Relaxed crystal structures

K2LiP (P63/mmc), relaxed in r2SCAN+rVV10:
{"group": "P6_3/mmc", "cell": {"a": 4.828, "c": 10.62}, "sites": [["Li", "2b", 0, 0, 0.25], ["P", "2c", "1/3", "2/3", 0.25], ["K", "4f", "1/3", "2/3", 0.5888]]}

RbKLiP (P-3m1), relaxed in r2SCAN+rVV10:
{"group": "P-3m1", "cell": {"a": 4.858, "c": 11.273}, "sites": [["Li", "2c", 0, 0, 0.2324], ["P", "2d", "1/3", "2/3", 0.234], ["K", "2d", "1/3", "2/3", 0.9159], ["Rb", "2d", "1/3", "2/3", 0.5991]]}

RbKCuP (Pbcm), relaxed in r2SCAN+rVV10:
{"group": "Pbcm", "cell": {"a": 10.039, "b": 7.392, "c": 5.806}, "sites": [["Cu", "4c", 0.2391, 0.25, 0], ["P", "4d", 0.2425, 0.478, 0.25], ["K", "4d", 0.0794, 0.8929, 0.25], ["Rb", "4d", 0.4151, 0.8978, 0.25]]}

RbKCuP (P21/m), relaxed in r2SCAN+rVV10:
{"group": "P2_1/m", "cell": {"a": 5.973, "b": 5.769, "c": 6.54, "beta": 107.8}, "sites": [["Cu", "2a", 0, 0, 0], ["P", "2e", 0.205, 0.25, 0.2443], ["K", "2e", 0.7987, 0.25, 0.4995], ["Rb", "2e", 0.4497, 0.25, 0.8199]]}

RbKCuP (Pnma), relaxed in r2SCAN+rVV10:
{"group": "Pbnm", "cell": {"a": 10.062, "b": 7.374, "c": 5.808}, "sites": [["Cu", "4a", 0, 0, 0], ["P", "4c", 0.0182, 0.227, 0.25], ["K", "4c", 0.1544, 0.6537, 0.25], ["Rb", "4c", 0.8193, 0.6335, 0.25]]}
